Relaxed structures from a DFT study of the reaction H2* → 2 H* on Si-terminated tetragonal MoSi2(112) precovered with 16.9 F per nm²

They can include metastable forms and reference structures, such as a clean host or a free molecule. Learned potentials proposed many of the starting structures, and made any amorphous part.

A slab (F21Mo24Si60), relaxed in rev-vdW-DF2 with the first 48 atoms held:
105
Lattice="12.8556 0 0 -3.222 9.6417 0 0 0 25" pbc="T T F"
Si 3.178 3.18 6
Si 9.606 3.18 6
Si -0.039 6.394 6
Si 6.389 6.394 6
Si 3.172 9.608 6
Si 9.6 9.608 6
Si 5.609 2.397 6.673
Si 12.036 2.397 6.673
Si 2.392 5.611 6.673
Si 8.82 5.611 6.673
Si -0.825 8.825 6.673
Si 5.603 8.825 6.673
Mo 1.581 1.583 7.321
Mo 8.009 1.583 7.321
Mo 4.793 4.797 7.321
Mo 11.22 4.797 7.321
Mo 1.576 8.011 7.321
Mo 8.004 8.011 7.321
Si 3.982 0.769 7.968
Si 10.41 0.769 7.968
Si 0.765 3.983 7.968
Si 7.193 3.983 7.968
Si 3.977 7.197 7.968
Si 10.404 7.197 7.968
Si 3.196 3.199 8.641
Si 9.624 3.199 8.641
Si -0.02 6.413 8.641
Si 6.407 6.413 8.641
Si 3.191 9.627 8.641
Si 9.619 9.627 8.641
Mo 5.597 2.385 9.289
Mo 12.024 2.385 9.289
Mo 2.38 5.599 9.289
Mo 8.808 5.599 9.289
Mo -0.836 8.813 9.289
Mo 5.591 8.813 9.289
Si 1.57 1.571 9.937
Si 7.997 1.571 9.937
Si 4.781 4.785 9.937
Si 11.209 4.785 9.937
Si 1.564 7.999 9.937
Si 7.992 7.999 9.937
Si 4 0.787 10.609
Si 10.428 0.787 10.609
Si 0.784 4.001 10.609
Si 7.212 4.001 10.609
Si 3.995 7.215 10.609
Si 10.423 7.215 10.609
Mo 3.173 3.169 11.211
Mo 9.602 3.19 11.23
Mo -0.046 6.399 11.212
Mo 6.389 6.376 11.233
Mo 3.178 9.604 11.2
Mo 9.609 9.621 11.244
Si 11.994 2.393 11.873
Si 2.306 5.635 11.911
Si 5.604 2.307 12.001
Si 5.564 8.768 12.018
Si 8.759 5.553 12.05
Si -0.841 8.777 12.062
Si 8.027 1.591 12.444
Si 8.03 8.023 12.446
Si 1.621 1.592 12.53
Si 4.757 4.736 12.5
Si -1.621 4.869 12.487
Si 1.629 8.06 12.479
Mo 0.749 3.988 13.137
Mo 4.05 0.799 13.238
Mo 10.477 0.86 13.172
Mo 3.989 7.159 13.192
Mo 10.414 7.249 13.25
Mo 7.192 3.98 13.265
Si 3.075 3.102 13.752
Si 9.135 2.609 14.327
Si 9.082 9.218 14.269
Si -0.775 2.441 14.427
Si 5.732 5.746 14.447
Si 2.582 5.451 14.489
Si -0.438 5.8 14.464
Si 2.7 8.988 14.454
F 7.107 0.471 14.856
F 0.616 7.029 14.876
Si 5.252 8.222 15.045
F 6.298 9.507 14.954
F 6.194 2.986 15.093
Si 8.49 5 15.102
F 9.316 6.426 15.065
Si -1.404 8.551 15.111
F -0.04 9.483 15.12
F 0.928 0.453 15.204
F 9.987 4.121 15.227
F 6.705 7.127 15.209
Si 4.927 1.96 15.427
F 8.733 2.148 15.823
F 8.594 8.82 15.765
F 5.264 5.236 15.906
F 2.267 8.501 15.921
F 12.029 2.401 16.031
F -0.891 5.434 15.965
F 3.785 2.886 16.137
F 2.425 5.406 16.079
F 8.023 4.963 16.615
F -1.494 8.119 16.63
F 4.923 8.241 16.593
F 5.464 1.26 16.749
